Relaxed structures: Fm-3m GeTe(100) on R-3m LiRhO2(10-14)

2 cells of GeTe(100) on 2 of LiRhO2(10-14), with [010] along [20-2-1]; the film is strained by +2.1% and −2.0% in the plane and +0.2% along its normal. The learned potential PET-MAD placed the film on the substrate, for up to three pairs of terminations. DFT then relaxed up to 6 Å on each side of the interface, with the rest of the substrate held and the rest of the film rigid, and the same atoms of each slab alone.

The interface (16 Ge, 18 Li, 36 O, 18 Rh and 16 Te atoms), relaxed in r2SCAN+rVV10:
104
Lattice="0 5.8283 0 -6.0686 0 0 0 0 53.76" pbc="T T F"
Rh -3.039 1.934 6.707
Rh -0.005 1.934 6.707
O -4.555 0.586 6.752
O -1.521 0.586 6.752
O -4.556 3.357 6.768
O -1.521 3.357 6.768
Li -3.038 4.983 6.752
Li -0.004 4.983 6.752
O -3.035 2.118 8.684
O 0 2.118 8.684
Li -4.563 0.556 8.75
Li -1.529 0.556 8.75
Rh -4.552 3.495 8.808
Rh -1.518 3.495 8.808
O -3.034 4.878 8.871
O 0 4.878 8.871
O -4.55 0.66 10.943
O -1.516 0.66 10.943
O -4.55 3.695 10.895
O -1.516 3.695 10.895
Rh -3.034 5.09 10.909
Rh 0 5.09 10.909
Li -3.048 2.197 10.975
Li -0.013 2.197 10.975
Rh -4.551 0.844 13
Rh -1.517 0.844 13
O -3.034 2.237 13.047
O 0 2.237 13.047
Li -4.551 3.758 13
Li -1.517 3.758 13
O -3.034 5.278 12.952
O 0 5.278 12.952
O -4.551 1.03 15.052
O -1.517 1.03 15.052
Rh -3.034 2.424 15.099
Rh 0 2.424 15.099
O -4.551 3.817 15.147
O -1.517 3.817 15.147
Li -3.034 5.338 15.099
Li 0 5.338 15.099
Li -4.551 1.089 17.2
Li -1.517 1.089 17.2
O -3.034 2.61 17.152
O 0 2.61 17.152
Rh -4.551 4.003 17.2
Rh -1.517 4.003 17.2
O -3.034 5.397 17.247
O 0 5.397 17.247
O -4.552 4.184 19.247
O -1.521 4.183 19.248
O -4.553 1.138 19.327
O -1.522 1.139 19.341
Li -3.031 2.632 19.267
Li -0.007 2.643 19.298
Rh -3.037 5.577 19.298
Rh -0.001 5.577 19.295
Li -1.519 4.134 21.317
O -6.061 5.758 21.34
O -3.038 5.756 21.342
Rh -4.552 1.338 21.394
Rh -1.511 1.318 21.423
O -0.02 2.701 21.426
Li -4.582 4.117 21.395
O -3.018 2.716 21.508
Li -3.34 5.647 23.243
Li -5.997 5.591 23.317
O -4.521 1.433 23.406
O -1.484 1.423 23.445
O -4.544 4.151 23.508
Rh -3.014 2.795 23.64
Rh -6.018 2.785 23.704
O -1.49 4.259 23.801
Ge -1.999 5.133 25.442
Ge -0.046 2.37 26.019
Te -2.752 2.617 26.267
Te -5.547 5.531 26.414
Ge -6.009 5.658 29.136
Te -5.719 2.802 29.276
Ge -2.959 2.83 29.315
Te -2.702 5.72 29.296
Ge -5.737 2.773 32.226
Te -2.703 2.773 32.226
Te -5.737 5.688 32.226
Ge -2.703 5.688 32.226
Te -5.737 2.773 35.203
Ge -2.703 2.773 35.203
Ge -5.737 5.688 35.203
Te -2.703 5.688 35.203
Ge -5.737 2.773 38.18
Te -2.703 2.773 38.18
Te -5.737 5.688 38.18
Ge -2.703 5.688 38.18
Te -5.737 2.773 41.157
Ge -2.703 2.773 41.157
Ge -5.737 5.688 41.157
Te -2.703 5.688 41.157
Te -2.598 2.74 44.18
Te -5.633 5.654 44.18
Ge -5.838 2.805 44.289
Ge -2.804 5.719 44.289
Ge -2.866 2.848 46.959
Ge -5.901 5.763 46.959
Te -5.61 2.729 47.138
Te -2.576 5.643 47.138

The strained slab of Fm-3m GeTe(100) alone (16 Ge and 16 Te atoms), relaxed in r2SCAN+rVV10:
32
Lattice="0 5.8283 0 -6.0686 0 0 0 0 34.56" pbc="T T F"
Te -2.747 2.673 6.853
Te -5.782 5.571 6.852
Ge -0.008 2.673 7.036
Ge -3.044 5.577 7.037
Ge -2.976 2.673 9.685
Ge -6.01 5.587 9.684
Te -5.785 2.669 9.79
Te -2.75 5.59 9.79
Ge -5.823 2.677 12.813
Te -2.788 2.677 12.813
Te -5.823 5.591 12.813
Ge -2.788 5.591 12.813
Te -5.823 2.677 15.79
Ge -2.788 2.677 15.79
Ge -5.823 5.591 15.79
Te -2.788 5.591 15.79
Ge -5.823 2.677 18.768
Te -2.788 2.677 18.768
Te -5.823 5.591 18.768
Ge -2.788 5.591 18.768
Te -5.823 2.677 21.745
Ge -2.788 2.677 21.745
Ge -5.823 5.591 21.745
Te -2.788 5.591 21.745
Te -2.684 2.644 24.768
Te -5.718 5.558 24.768
Ge -5.923 2.708 24.876
Ge -2.889 5.622 24.876
Ge -2.952 2.752 27.547
Ge -5.986 5.666 27.547
Te -5.696 2.632 27.725
Te -2.662 5.547 27.725
